Relaxed structures: amorphous La0.6Al0.4O1.29N0.14 on 4H-SiC

The learned potential PET-MAD made the insulator by melting and quenching. DFT then relaxed each cell, the stacks only partly.

A periodic stack with two interfaces, and hydrogen caps where the channel is cut (Al16C120H24La24N6O63Si120), relaxed in r2SCAN:
373
Lattice="9.2284 5.328 0 -9.2284 5.328 0 0 0 46.1717" pbc="T T T"
Si -1.553 2.62 0.008
Si 4.541 2.68 0.01
Si -1.517 7.979 0.021
Si 1.548 8.014 0.017
Si -0.027 10.631 0.046
Si 1.503 2.62 0.057
Si -3.069 5.345 0.058
Si 4.617 7.986 0.141
C -7.699 4.449 0.623
C -1.521 4.426 0.562
C 1.55 4.432 0.581
C 4.617 4.456 0.6
C -6.173 7.088 0.65
C -3.094 7.128 0.594
C 0.014 7.084 0.614
C 3.063 7.103 0.635
C -1.555 9.744 0.641
C -0.033 1.751 0.665
C -4.616 4.458 0.659
C 6.152 7.076 0.652
Si -0.007 1.77 2.532
Si -7.69 4.444 2.513
Si -4.618 4.449 2.53
Si -1.529 4.435 2.492
Si 1.54 4.443 2.488
Si 4.615 4.445 2.501
Si -6.155 7.097 2.519
Si -3.081 7.111 2.51
Si 0.004 7.096 2.504
Si 3.068 7.098 2.523
Si 6.157 7.094 2.53
Si -1.543 9.762 2.522
C -1.538 0.888 3.142
C 1.538 0.888 3.142
C -6.152 3.552 3.142
C -3.076 3.552 3.142
C 0 3.552 3.142
C 3.076 3.552 3.142
C 6.152 3.552 3.142
C -4.614 6.216 3.142
C -1.538 6.216 3.142
C 1.538 6.216 3.142
C 4.614 6.216 3.142
C 0 8.88 3.142
Si -1.538 0.888 5.036
Si 1.538 0.888 5.036
Si -6.152 3.552 5.036
Si -3.076 3.552 5.036
Si 0 3.552 5.036
Si 3.076 3.552 5.036
Si 6.152 3.552 5.036
Si -4.614 6.216 5.036
Si -1.538 6.216 5.036
Si 1.538 6.216 5.036
Si 4.614 6.216 5.036
Si 0 8.88 5.036
C -3.076 1.776 5.666
C 0 1.776 5.666
C 3.076 1.776 5.666
C -7.69 4.44 5.666
C -4.614 4.44 5.666
C -1.538 4.44 5.666
C 1.538 4.44 5.666
C 4.614 4.44 5.666
C 7.69 4.44 5.666
C -3.076 7.104 5.666
C 0 7.104 5.666
C 3.076 7.104 5.666
Si -3.076 1.776 7.554
Si 0 1.776 7.554
Si 3.076 1.776 7.554
Si -7.69 4.44 7.554
Si -4.614 4.44 7.554
Si -1.538 4.44 7.554
Si 1.538 4.44 7.554
Si 4.614 4.44 7.554
Si 7.69 4.44 7.554
Si -3.076 7.104 7.554
Si 0 7.104 7.554
Si 3.076 7.104 7.554
C 0 0 8.178
C -4.614 2.664 8.178
C -1.538 2.664 8.178
C 1.538 2.664 8.178
C 4.614 2.664 8.178
C -6.152 5.328 8.178
C -3.076 5.328 8.178
C 0 5.328 8.178
C 3.076 5.328 8.178
C 6.152 5.328 8.178
C -1.538 7.992 8.178
C 1.538 7.992 8.178
Si 0 0 10.071
Si -4.614 2.664 10.071
Si -1.538 2.664 10.071
Si 1.538 2.664 10.071
Si 4.614 2.664 10.071
Si -6.152 5.328 10.071
Si -3.076 5.328 10.071
Si 0 5.328 10.071
Si 3.076 5.328 10.071
Si 6.152 5.328 10.071
Si -1.538 7.992 10.071
Si 1.538 7.992 10.071
C -3.076 1.776 10.702
C 0 1.776 10.702
C 3.076 1.776 10.702
C -7.69 4.44 10.702
C -4.614 4.44 10.702
C -1.538 4.44 10.702
C 1.538 4.44 10.702
C 4.614 4.44 10.702
C 7.69 4.44 10.702
C -3.076 7.104 10.702
C 0 7.104 10.702
C 3.076 7.104 10.702
H -3.076 1.776 11.772
H 0 1.776 11.772
H 3.076 1.776 11.772
H -7.69 4.44 11.772
H -4.614 4.44 11.772
H -1.538 4.44 11.772
H 1.538 4.44 11.772
H 4.614 4.44 11.772
H 7.69 4.44 11.772
H -3.076 7.104 11.772
H 0 7.104 11.772
H 3.076 7.104 11.772
H -3.076 1.776 15.632
H 0 1.776 15.632
H 3.076 1.776 15.632
H -7.69 4.44 15.632
H -4.614 4.44 15.632
H -1.538 4.44 15.632
H 1.538 4.44 15.632
H 4.614 4.44 15.632
H 7.69 4.44 15.632
H -3.076 7.104 15.632
H 0 7.104 15.632
H 3.076 7.104 15.632
C -3.076 1.776 16.702
C 0 1.776 16.702
C 3.076 1.776 16.702
C -7.69 4.44 16.702
C -4.614 4.44 16.702
C -1.538 4.44 16.702
C 1.538 4.44 16.702
C 4.614 4.44 16.702
C 7.69 4.44 16.702
C -3.076 7.104 16.702
C 0 7.104 16.702
C 3.076 7.104 16.702
Si 0 0 17.333
Si -4.614 2.664 17.333
Si -1.538 2.664 17.333
Si 1.538 2.664 17.333
Si 4.614 2.664 17.333
Si -6.152 5.328 17.333
Si -3.076 5.328 17.333
Si 0 5.328 17.333
Si 3.076 5.328 17.333
Si 6.152 5.328 17.333
Si -1.538 7.992 17.333
Si 1.538 7.992 17.333
C 0 0 19.227
C -4.614 2.664 19.227
C -1.538 2.664 19.227
C 1.538 2.664 19.227
C 4.614 2.664 19.227
C -6.152 5.328 19.227
C -3.076 5.328 19.227
C 0 5.328 19.227
C 3.076 5.328 19.227
C 6.152 5.328 19.227
C -1.538 7.992 19.227
C 1.538 7.992 19.227
Si -3.076 1.776 19.85
Si 0 1.776 19.85
Si 3.076 1.776 19.85
Si -7.69 4.44 19.85
Si -4.614 4.44 19.85
Si -1.538 4.44 19.85
Si 1.538 4.44 19.85
Si 4.614 4.44 19.85
Si 7.69 4.44 19.85
Si -3.076 7.104 19.85
Si 0 7.104 19.85
Si 3.076 7.104 19.85
C -3.076 1.776 21.738
C 0 1.776 21.738
C 3.076 1.776 21.738
C -7.69 4.44 21.738
C -4.614 4.44 21.738
C -1.538 4.44 21.738
C 1.538 4.44 21.738
C 4.614 4.44 21.738
C 7.69 4.44 21.738
C -3.076 7.104 21.738
C 0 7.104 21.738
C 3.076 7.104 21.738
Si -1.538 0.888 22.368
Si 1.538 0.888 22.368
Si -6.152 3.552 22.368
Si -3.076 3.552 22.368
Si 0 3.552 22.368
Si 3.076 3.552 22.368
Si 6.152 3.552 22.368
Si -4.614 6.216 22.368
Si -1.538 6.216 22.368
Si 1.538 6.216 22.368
Si 4.614 6.216 22.368
Si 0 8.88 22.368
C -1.538 0.888 24.262
C 1.538 0.888 24.262
C -6.152 3.552 24.262
C -3.076 3.552 24.262
C 0 3.552 24.262
C 3.076 3.552 24.262
C 6.152 3.552 24.262
C -4.614 6.216 24.262
C -1.538 6.216 24.262
C 1.538 6.216 24.262
C 4.614 6.216 24.262
C 0 8.88 24.262
Si 0 1.784 24.87
Si -7.694 4.444 24.892
Si -4.611 4.437 24.925
Si -1.536 4.443 24.881
Si 1.546 4.44 24.874
Si 4.617 4.442 24.916
Si 7.681 4.442 24.89
Si -6.157 7.097 24.911
Si -3.075 7.117 24.912
Si -0.004 7.094 24.858
Si 3.088 7.096 24.862
Si 6.155 7.098 24.91
C 0.002 1.812 26.734
C 1.56 4.445 26.743
C 0.01 7.073 26.72
C 3.106 7.089 26.72
C -3.061 1.766 26.814
C 4.615 4.444 26.822
C 7.682 4.449 26.76
C -1.529 4.456 26.762
C -6.173 7.079 26.827
C -3.068 7.15 26.816
C 1.517 9.768 26.809
C -4.599 4.432 26.866
Si -0.05 0.053 27.342
Si 0.02 5.307 27.347
Si 1.558 7.949 27.254
Si -1.53 2.692 27.374
Si 1.524 2.692 27.388
Si 4.574 2.671 27.449
Si 3.085 5.327 27.412
Si -3.029 5.381 27.424
Si 4.615 7.941 27.425
Si -1.464 8.013 27.397
Si -6.164 5.294 27.479
Si 6.162 5.308 27.516
O 1.605 7.738 28.875
O -0.174 0.226 28.968
O -1.413 2.765 29.026
O 1.417 2.824 29.041
O 0.19 5.207 29.023
O -2.88 5.492 29.035
O -1.206 8.075 29.011
O 4.424 2.675 29.081
O -6.238 5.175 29.139
O 2.996 5.439 29.078
O 4.558 7.764 29.085
N 6.197 5.311 29.241
Al 1.528 6.195 29.724
Al -0.018 3.437 29.996
Al -1.486 0.917 30.164
Al 5 6.361 30.209
La 0.843 9.334 30.338
La -2.934 8.326 30.425
La -3.954 4.255 30.49
La 2.755 1.655 30.691
O -0.103 1.883 31.042
O -2.833 1.859 31.061
O -4.273 6.463 31.35
O 1.155 6.981 31.267
O 8.049 4.652 31.364
O -0.034 4.453 31.508
O 3.988 6.089 31.671
O -6.851 4.622 32.093
Al 0.28 5.947 32.435
O -3.464 4.051 32.809
La -1.461 2.763 32.86
O 2.692 2.356 32.963
O 5.815 3.42 33.017
La 3.034 7.911 33.039
La 3.62 4.368 33.388
N -1.085 6.748 33.412
La -3.513 6.311 33.481
La -1.264 9.292 33.542
O 1.643 5.806 33.656
O 7.471 6.135 34.248
La -7.247 5.974 34.396
O 1.421 8.872 34.767
O -0.486 3.632 34.874
O -5.176 5.93 35.165
O 4 8.008 35.272
La -0.027 5.929 35.477
O 4.228 4.685 35.678
La 5.827 6.38 35.842
Al 2.436 8.288 36.116
O 1.149 1.577 36.412
Al -0.076 2.825 36.357
La -4.21 4.768 36.88
O -2.118 5.962 36.883
O 1.738 6.895 36.947
O -1.523 2.259 37.255
O 0.596 4.204 37.287
O 7.317 4.779 37.301
O -6.605 4.155 37.445
La 3.04 4.895 37.609
O 4.467 6.804 37.821
La -2.486 7.995 38.156
Al 7.774 6.14 38.277
O -4.683 6.42 38.499
La -7.158 6.474 38.584
La -1.002 4.66 38.925
O -3.422 3.794 39.007
O 5.102 4.044 39.215
N -0.454 7.024 39.291
Al 5.162 7.489 39.252
La 1.842 8.064 39.268
O -0.17 0.905 39.463
O 2.463 3.361 39.474
O 6.539 6.378 39.604
Al 3.949 3.368 40.397
O -6.911 4.762 40.4
O 3.891 7.511 40.466
Al 6.021 4.934 40.642
La -4.562 5.176 40.629
O -0.972 3.329 40.849
Al -0.995 1.565 40.943
Al -1.015 7.472 40.948
O -2.03 8.945 40.854
O -5.229 7.289 41.49
O -2.189 6.278 41.62
N 4.519 4.569 41.73
O 6.834 6.229 42.029
O 0.242 7.762 42.167
O -0.008 1.188 42.371
O -4.024 3.902 42.467
La -7.787 4.751 42.847
La 4.516 6.697 42.79
La -1.554 4.299 42.93
La -3.274 8.1 42.974
La 2.466 3.577 43.15
Al -1.404 0.867 43.634
Al 0.119 7.152 43.833
Al -4.584 4.416 44.041
N 0.069 5.391 44.294
N -6.126 5.237 44.389
O -1.583 2.45 44.513
O 4.361 2.772 44.548
O 3.164 5.401 44.464
O 6.322 5.366 44.468
O -1.395 7.904 44.525
O 1.468 8.048 44.531
O 1.407 2.497 44.621
O -3.159 5.337 44.564
O 9.056 5.27 44.575
O -4.577 2.763 44.684
Si 0.036 5.309 46.032
Si -6.177 5.338 46.102
Si 3.087 5.344 46.117
Si 6.166 5.314 46.135
